Relaxed structures: Imma SiB3(110) on Pm-3m BaSnO3(110)

2 cells of SiB3(110) on 4 of BaSnO3(110), with [1-1-1] along [001]; the film is strained by +4.4% and −1.4% in the plane and −0.5% along its normal. The learned potential PET-MAD placed the film on the substrate, for up to three pairs of terminations. DFT then relaxed up to 6 Å on each side of the interface, with the rest of the substrate held and the rest of the film rigid, and the same atoms of each slab alone.

The interface (168 B, 28 Ba, 84 O, 56 Si and 28 Sn atoms), relaxed in r2SCAN+rVV10:
364
Lattice="-8.2465 0 0 -4.1233 -11.6624 0 0 0 57.6" pbc="T T F"
O -10.307 -7.192 6.524
O -6.184 -7.192 6.524
O -6.184 -1.361 6.524
O -2.061 -1.361 6.524
Ba -8.245 -5.979 7.533
Ba -4.122 -5.979 7.533
Ba -8.245 -0.147 7.533
Ba -4.122 -0.147 7.533
O -8.245 -9.041 7.677
O -4.122 -9.041 7.677
O -8.245 -3.21 7.677
O -4.122 -3.21 7.677
Sn -10.307 -8.688 7.774
Sn -6.183 -8.688 7.774
Sn -6.183 -2.857 7.774
Sn -2.06 -2.857 7.774
O -10.308 -10.358 8.972
O -6.185 -10.358 8.972
O -6.185 -4.527 8.972
O -2.061 -4.527 8.972
O -10.312 -7.433 9.345
O -6.188 -7.433 9.345
O -6.188 -1.601 9.345
O -2.065 -1.601 9.345
O -8.247 -11.645 10.604
O -4.124 -11.645 10.604
Sn -10.309 -5.837 10.608
O -8.247 -5.814 10.604
Sn -6.185 -5.837 10.608
O -4.124 -5.814 10.604
Sn -6.185 -0.006 10.608
Sn -2.062 -0.006 10.608
Ba -8.249 -8.774 10.654
Ba -4.126 -8.774 10.654
Ba -8.249 -2.942 10.654
Ba -4.126 -2.942 10.654
O -10.308 -10.205 12.077
O -6.185 -10.205 12.077
O -10.308 -7.289 12.077
O -6.185 -7.289 12.077
O -6.185 -4.373 12.077
O -2.062 -4.373 12.077
O -6.185 -1.458 12.077
O -2.062 -1.458 12.077
Sn -10.308 -8.747 13.534
O -8.246 -8.747 13.534
Sn -6.185 -8.747 13.534
O -4.123 -8.747 13.534
Ba -8.247 -5.831 13.534
Ba -4.123 -5.831 13.534
O -8.247 -2.916 13.534
Sn -6.185 -2.916 13.534
O -4.123 -2.916 13.534
Sn -2.062 -2.916 13.534
Ba -4.123 0 13.534
Ba 0 0 13.534
O -10.308 -10.205 14.992
O -6.185 -10.205 14.992
O -10.308 -7.289 14.992
O -6.185 -7.289 14.992
O -6.185 -4.373 14.992
O -2.062 -4.373 14.992
O -6.185 -1.458 14.992
O -2.062 -1.458 14.992
Ba -8.246 -8.747 16.45
Ba -4.123 -8.747 16.45
O -8.247 -5.831 16.45
Sn -6.185 -5.831 16.45
O -4.123 -5.831 16.45
Sn -2.062 -5.831 16.45
Ba -8.247 -2.916 16.45
Ba -4.123 -2.916 16.45
Sn -6.185 0 16.45
O -4.123 0 16.45
Sn -2.062 0 16.45
O 0 0 16.45
O -10.308 -10.205 17.908
O -6.185 -10.205 17.908
O -10.308 -7.289 17.908
O -6.185 -7.289 17.908
O -6.185 -4.373 17.908
O -2.062 -4.373 17.908
O -6.185 -1.458 17.908
O -2.062 -1.458 17.908
Sn -10.308 -8.747 19.366
O -8.246 -8.747 19.366
Sn -6.185 -8.747 19.366
O -4.123 -8.747 19.366
Ba -8.247 -5.831 19.366
Ba -4.123 -5.831 19.366
O -8.247 -2.916 19.366
Sn -6.185 -2.916 19.366
O -4.123 -2.916 19.366
Sn -2.062 -2.916 19.366
Ba -4.123 0 19.366
Ba 0 0 19.366
O -10.308 -10.205 20.823
O -6.185 -10.205 20.823
O -10.308 -7.289 20.823
O -6.185 -7.289 20.823
O -6.185 -4.373 20.823
O -2.062 -4.373 20.823
O -6.185 -1.458 20.823
O -2.062 -1.458 20.823
Ba -8.259 -8.722 22.221
O -8.287 -5.798 22.22
O -4.124 -5.8 22.228
Ba -8.17 -2.917 22.226
Ba -4.171 -2.932 22.215
O -8.234 -11.656 22.292
Sn -10.31 -11.642 22.334
Sn -6.175 -5.841 22.281
Sn -2.108 -5.845 22.258
O -8.22 -0.111 22.287
Sn -2.018 -0.018 22.28
Ba -4.127 -8.747 22.367
O -2.088 -1.667 23.603
O -10.386 -7.289 23.685
O -6.182 -4.386 23.694
O -6.003 -10.31 23.801
O -10.404 -10.201 23.821
O -6.119 -7.319 23.752
O -2.228 -4.395 23.857
O -6.127 -1.401 23.935
O -8.254 -8.689 24.786
Ba -8.294 -5.817 24.878
Ba -8.146 -11.331 24.981
Ba -4.332 -5.869 25.215
Sn -2.046 -2.918 25.196
O -4.145 -8.634 25.279
Ba -12.257 -11.349 25.391
Sn -6.274 -8.694 25.372
Sn -10.271 -8.555 25.364
Sn -5.979 -2.673 25.649
O -8.623 -3.575 26.15
O -1.899 -1.175 26.168
O -10.474 -6.55 26.338
O -6.944 -7.018 26.548
O -3.587 -3.51 26.453
O -5.094 -1.01 26.694
B -7.971 -7.227 27.523
B -2.347 -1.389 27.495
B -9.898 -6.88 27.564
B -9.393 -8.556 27.663
B -3.4 -2.799 27.728
B -4.165 -1.191 27.752
Si -6.373 -9.824 27.881
Si -8.502 -3.863 27.883
B -8.716 -5.848 28.428
B -2.833 -0.048 28.443
B -7.854 -8.642 28.532
B -1.803 -2.75 28.519
B -10.674 -8.085 28.806
Si -4.413 -8.85 28.949
B -4.645 -2.342 28.997
B -1.444 -1.048 28.982
Si -7.639 -0.607 28.96
B -7.484 -6.951 29.144
Si -6.674 -2.783 29.063
B -9.378 -9.13 29.345
B -10.267 -6.418 29.285
Si -5.515 -6.891 29.44
B -4.255 -0.62 29.417
B -3.248 -3.294 29.452
Si -9.889 -11.037 29.748
Si -3.457 -5.204 30.011
B -8.132 -8.183 30.22
B -8.73 -6.286 30.173
B -1.958 -2.286 30.201
B -2.625 -0.43 30.162
B -9.84 -7.755 30.406
B -3.687 -1.92 30.5
B -5.26 -9.276 30.862
B -7.353 -3.425 30.882
B -6.383 -10.734 31.209
B -8.413 -4.912 31.221
B -9.103 -3.095 31.24
B -7.053 -8.974 31.258
Si -7.465 -0.208 31.376
Si -5.285 -5.903 31.578
B -4.718 -10.57 31.928
B -5.739 -7.947 31.933
B -6.786 -4.7 31.946
B -7.805 -2.103 31.981
Si -10.791 -7.79 32.228
Si -4.641 -1.9 32.293
B -4.335 -8.9 32.409
B -6.409 -3.052 32.436
Si -9.359 -11.295 32.542
B -7.548 -10.174 32.473
B -9.566 -4.322 32.469
Si -3.057 -5.508 32.556
B -6.119 -11.113 32.929
B -8.176 -5.284 32.946
B -7.143 -8.509 32.961
B -0.958 -2.678 32.961
Si -8.484 -7.193 33.547
Si -2.299 -1.362 33.547
B -4.815 -10.104 33.653
B -5.506 -8.319 33.679
B -6.877 -4.273 33.653
B -7.568 -2.488 33.679
B -6.558 -9.779 34.013
B -8.62 -3.948 34.013
B -10.29 -11.332 34.348
B -4.105 -5.5 34.348
B -12.001 -10.939 34.685
B -5.192 -6.935 34.699
B -5.816 -5.107 34.685
B -7.254 -1.104 34.699
Si -10.4 -8.08 34.808
Si -4.215 -2.249 34.808
B -10.673 -9.974 35.382
B -3.56 -6.796 35.421
B -4.488 -4.143 35.382
B -5.622 -0.965 35.421
Si -7.304 -10.496 35.776
Si -9.366 -4.665 35.776
B -9.323 -10.966 35.879
B -6.332 -6.297 35.931
B -3.138 -5.135 35.879
B -8.393 -0.466 35.931
Si -8.354 -6.757 36.035
Si -2.169 -0.925 36.035
B -3.849 -10.464 36.389
B -4.981 -7.282 36.428
B -5.91 -4.633 36.389
B -7.043 -1.451 36.428
Si -5.253 -9.176 37.001
Si -7.314 -3.345 37.001
B -10.462 -10.325 37.112
B -3.653 -6.32 37.127
B -4.277 -4.494 37.112
B -5.715 -0.489 37.127
B -5.365 -5.928 37.465
B -7.427 -0.097 37.465
B -9.1 -7.478 37.797
B -2.916 -1.647 37.797
B -10.151 -8.94 38.131
B -3.966 -3.109 38.131
B -2.593 -7.153 38.158
B -4.654 -1.322 38.158
Si -7.17 -10.062 38.26
Si -9.232 -4.23 38.26
B -8.514 -8.748 38.847
B -2.329 -2.917 38.847
B -9.55 -6.147 38.874
B -3.365 -0.316 38.874
Si -6.351 -5.945 39.242
Si -0.166 -0.114 39.242
B -8.135 -7.096 39.345
B -1.95 -1.265 39.345
B -3.089 -8.373 39.378
B -5.151 -2.542 39.378
Si -4.871 -9.518 39.486
Si -6.933 -3.687 39.486
B -9.918 -9.316 39.849
B -3.733 -3.485 39.849
B -2.709 -6.717 39.876
B -4.77 -0.886 39.876
Si -10.235 -11.233 40.462
Si -4.05 -5.402 40.462
B -8.628 -8.312 40.568
B -9.319 -6.527 40.593
B -2.443 -2.481 40.568
B -3.134 -0.696 40.593
B -10.371 -7.988 40.927
B -4.186 -2.156 40.927
B -5.856 -9.54 41.262
B -7.918 -3.709 41.262
B -6.943 -10.975 41.613
B -7.567 -9.147 41.599
B -9.005 -5.143 41.613
B -1.382 -3.316 41.599
Si -5.967 -6.288 41.722
Si -8.028 -0.457 41.722
B -5.311 -10.835 42.335
B -6.239 -8.182 42.297
B -7.373 -5.004 42.335
B -8.301 -2.351 42.297
Si -11.117 -8.704 42.69
Si -4.932 -2.873 42.69
B -8.082 -10.336 42.846
B -4.889 -9.175 42.794
B -1.898 -4.505 42.846
B -6.951 -3.344 42.794
Si -10.105 -10.796 42.949
Si -3.92 -4.965 42.949
B -6.732 -11.322 43.342
B -7.661 -8.673 43.303
B -8.794 -5.491 43.342
B -1.476 -2.842 43.303
Si -9.065 -7.385 43.916
Si -2.88 -1.554 43.916
B -5.404 -10.359 44.041
B -6.028 -8.534 44.027
B -7.466 -4.528 44.041
B -8.09 -2.703 44.027
B -7.116 -9.968 44.379
B -9.178 -4.137 44.379
B -10.851 -11.518 44.712
B -4.667 -5.687 44.712
B -5.717 -7.149 45.045
B -7.778 -1.317 45.045
B -4.344 -11.193 45.073
B -6.405 -5.361 45.073
Si -10.983 -8.27 45.175
Si -4.798 -2.439 45.175
B -11.301 -10.187 45.789
B -4.08 -6.957 45.761
B -5.116 -4.355 45.789
B -6.142 -1.125 45.761
Si -8.083 -10.001 46.17
Si -1.898 -4.169 46.17
B -9.873 -11.136 46.257
B -6.902 -6.589 46.293
B -3.688 -5.305 46.257
B -0.717 -0.758 46.293
Si -8.677 -7.742 46.435
Si -2.492 -1.911 46.435
B -5.481 -7.535 46.739
B -7.542 -1.703 46.739
B -4.448 -10.763 46.785
B -6.509 -4.932 46.785
Si -5.836 -9.458 47.273
Si -7.898 -3.627 47.273
B -11.057 -10.584 47.496
B -4.18 -6.551 47.467
B -4.872 -4.752 47.496
B -6.241 -0.72 47.467
B -5.935 -6.219 47.826
B -7.996 -0.387 47.826
B -9.639 -7.787 48.252
B -3.455 -1.956 48.252
B -10.741 -9.228 48.544
B -3.13 -7.389 48.53
B -4.556 -3.397 48.544
B -5.191 -1.558 48.53
Si -7.59 -10.333 48.855
Si -9.652 -4.502 48.855
B -9.102 -9.136 49.31
B -10.055 -6.397 49.286
B -2.917 -3.305 49.31
B -3.87 -0.566 49.286
Si -5.739 -9.062 49.646
Si -6.714 -6.963 49.618
Si -7.801 -3.23 49.646
Si -0.529 -1.132 49.618
B -3.74 -8.652 49.726
B -5.802 -2.82 49.726
B -8.697 -7.428 49.789
B -2.512 -1.597 49.789
B -3.34 -6.921 50.245
B -5.402 -1.09 50.245
B -10.623 -9.698 50.272
B -4.438 -3.866 50.272
Si -11.12 -11.608 50.488
Si -4.935 -5.777 50.488
B -9.439 -8.57 50.897
B -9.981 -7.042 50.886
B -3.254 -2.739 50.897
B -3.796 -1.211 50.886
B -11.022 -8.269 51.11
B -4.837 -2.438 51.11

The strained slab of Imma SiB3(110) alone (168 B and 56 Si atoms), relaxed in r2SCAN+rVV10:
224
Lattice="-8.2465 0 0 -4.1233 -11.6624 0 0 0 38.4" pbc="T T F"
B -8.458 -7.339 7.442
B -2.275 -1.507 7.442
B -9.481 -8.549 7.677
B -10.022 -7.048 7.654
B -3.297 -2.717 7.678
B -3.839 -1.216 7.654
Si -6.284 -9.827 8.165
Si -8.348 -3.996 8.165
B -8.859 -5.916 8.292
B -2.676 -0.084 8.293
B -7.884 -8.667 8.355
B -1.7 -2.835 8.355
B -10.763 -8.164 8.791
B -7.478 -6.931 8.838
Si -5.477 -6.465 8.794
B -4.58 -2.332 8.791
B -1.295 -1.099 8.839
Si -7.54 -0.633 8.794
Si -4.503 -8.591 8.916
Si -6.566 -2.759 8.916
B -10.37 -6.449 9.244
B -4.186 -0.618 9.245
B -9.404 -9.187 9.298
B -3.22 -3.355 9.299
Si -9.857 -11.092 9.664
Si -3.671 -5.261 9.664
B -8.736 -6.371 10.023
B -2.552 -0.539 10.024
B -8.113 -8.167 10.051
B -1.929 -2.336 10.052
B -9.823 -7.787 10.324
B -3.639 -1.955 10.324
B -5.316 -9.363 10.713
B -7.378 -3.532 10.713
B -6.368 -10.826 11.059
B -7.053 -9.022 11.094
B -8.431 -4.996 11.059
B -9.115 -3.191 11.094
Si -5.406 -6.142 11.223
Si -7.468 -0.311 11.223
B -4.725 -10.66 11.755
B -5.748 -8.04 11.82
B -6.787 -4.829 11.755
B -7.81 -2.209 11.819
Si -10.821 -7.824 12.116
Si -4.638 -1.989 12.116
B -7.554 -10.271 12.298
B -4.338 -9.001 12.259
B -9.616 -4.44 12.298
B -6.4 -3.17 12.259
Si -9.359 -11.387 12.384
Si -3.172 -5.56 12.385
B -6.127 -11.221 12.773
B -7.146 -8.624 12.801
B -8.189 -5.389 12.773
B -9.208 -2.793 12.801
Si -8.487 -7.308 13.386
Si -2.302 -1.477 13.386
B -4.819 -10.219 13.492
B -5.509 -8.434 13.518
B -6.88 -4.388 13.492
B -7.571 -2.603 13.518
B -6.561 -9.894 13.852
B -8.623 -4.063 13.852
B -10.293 -11.447 14.187
B -4.108 -5.615 14.187
B -12.004 -11.054 14.524
B -5.195 -7.05 14.538
B -5.819 -5.223 14.524
B -7.257 -1.219 14.538
Si -10.404 -8.195 14.647
Si -4.219 -2.364 14.647
B -10.676 -10.089 15.222
B -4.491 -4.258 15.222
B -3.563 -6.911 15.26
B -5.625 -1.08 15.26
Si -7.307 -10.611 15.615
Si -9.369 -4.78 15.615
B -9.326 -11.081 15.718
B -3.141 -5.25 15.718
B -6.335 -6.412 15.771
B -8.396 -0.581 15.771
Si -8.357 -6.872 15.874
Si -2.172 -1.04 15.874
B -3.852 -10.579 16.228
B -5.913 -4.748 16.228
B -4.984 -7.397 16.267
B -7.046 -1.566 16.267
Si -5.256 -9.291 16.84
Si -7.317 -3.46 16.84
B -10.465 -10.44 16.952
B -3.656 -6.435 16.966
B -4.28 -4.609 16.952
B -5.718 -0.604 16.966
B -5.368 -6.043 17.304
B -7.43 -0.212 17.304
B -9.104 -7.593 17.637
B -2.919 -1.762 17.637
B -10.154 -9.055 17.97
B -2.596 -7.268 17.998
B -3.969 -3.224 17.97
B -4.658 -1.437 17.998
Si -7.173 -10.177 18.099
Si -9.235 -4.345 18.099
B -8.517 -8.863 18.686
B -9.553 -6.262 18.714
B -2.332 -3.032 18.686
B -3.368 -0.431 18.714
Si -6.354 -6.06 19.081
Si -0.169 -0.229 19.081
B -3.092 -8.488 19.217
B -8.138 -7.211 19.184
B -5.154 -2.657 19.217
B -1.953 -1.38 19.184
Si -4.874 -9.633 19.325
Si -6.936 -3.802 19.325
B -9.921 -9.431 19.688
B -2.712 -6.832 19.715
B -3.736 -3.6 19.688
B -4.774 -1.001 19.715
Si -10.238 -11.348 20.301
Si -4.053 -5.517 20.301
B -8.631 -8.428 20.407
B -9.322 -6.643 20.433
B -2.446 -2.596 20.407
B -3.137 -0.811 20.433
B -10.374 -8.103 20.766
B -4.189 -2.272 20.766
B -5.859 -9.655 21.101
B -7.921 -3.824 21.101
B -7.57 -9.262 21.439
B -1.385 -3.431 21.439
B -6.947 -11.09 21.452
B -9.008 -5.259 21.452
Si -5.97 -6.404 21.561
Si -8.031 -0.572 21.561
B -6.242 -8.297 22.136
B -8.304 -2.466 22.136
B -5.314 -10.95 22.174
B -7.376 -5.119 22.174
Si -11.12 -8.819 22.529
Si -4.935 -2.988 22.529
B -4.892 -9.29 22.633
B -6.954 -3.459 22.633
B -8.086 -10.451 22.685
B -1.901 -4.62 22.685
Si -10.108 -10.911 22.788
Si -3.923 -5.08 22.788
B -7.665 -8.788 23.142
B -1.48 -2.957 23.142
B -6.736 -11.437 23.182
B -8.797 -5.606 23.182
Si -9.069 -7.5 23.755
Si -2.884 -1.669 23.755
B -5.407 -10.475 23.88
B -6.032 -8.649 23.866
B -7.469 -4.643 23.88
B -8.093 -2.818 23.866
B -7.119 -10.083 24.219
B -9.181 -4.252 24.219
B -10.855 -11.633 24.551
B -4.67 -5.802 24.551
B -4.347 -11.308 24.912
B -5.72 -7.264 24.884
B -6.409 -5.476 24.912
B -7.782 -1.432 24.884
Si -10.986 -8.385 25.014
Si -4.801 -2.554 25.014
B -11.304 -10.302 25.628
B -4.083 -7.072 25.601
B -5.12 -4.471 25.628
B -6.145 -1.241 25.601
Si -8.086 -10.116 26.009
Si -1.901 -4.285 26.009
B -9.876 -11.251 26.096
B -6.905 -6.704 26.132
B -3.691 -5.42 26.096
B -0.72 -0.873 26.132
Si -8.681 -7.857 26.274
Si -2.496 -2.026 26.274
B -4.451 -10.878 26.624
B -5.484 -7.65 26.578
B -6.513 -5.047 26.624
B -7.545 -1.818 26.578
Si -5.839 -9.573 27.112
Si -7.901 -3.742 27.112
B -11.06 -10.699 27.335
B -4.183 -6.666 27.306
B -4.875 -4.867 27.335
B -6.245 -0.835 27.306
B -5.938 -6.334 27.665
B -8 -0.502 27.665
B -9.643 -7.902 28.091
B -3.458 -2.071 28.091
B -10.744 -9.344 28.384
B -3.133 -7.504 28.37
B -4.559 -3.512 28.384
B -5.195 -1.673 28.37
Si -7.594 -10.448 28.694
Si -9.655 -4.617 28.694
B -9.105 -9.251 29.149
B -10.058 -6.512 29.125
B -2.92 -3.42 29.149
B -3.873 -0.681 29.125
Si -5.742 -9.177 29.485
Si -6.718 -7.079 29.458
Si -7.804 -3.345 29.485
Si -0.533 -1.247 29.458
B -3.744 -8.767 29.565
B -8.7 -7.543 29.628
B -5.805 -2.936 29.565
B -2.515 -1.712 29.628
B -10.626 -9.813 30.111
B -3.343 -7.036 30.084
B -4.441 -3.982 30.111
B -5.405 -1.205 30.084
Si -4.938 -5.892 30.327
Si -7 -0.061 30.327
B -9.442 -8.685 30.736
B -9.984 -7.157 30.726
B -3.257 -2.854 30.736
B -3.799 -1.326 30.726
B -11.025 -8.384 30.95
B -4.84 -2.553 30.95
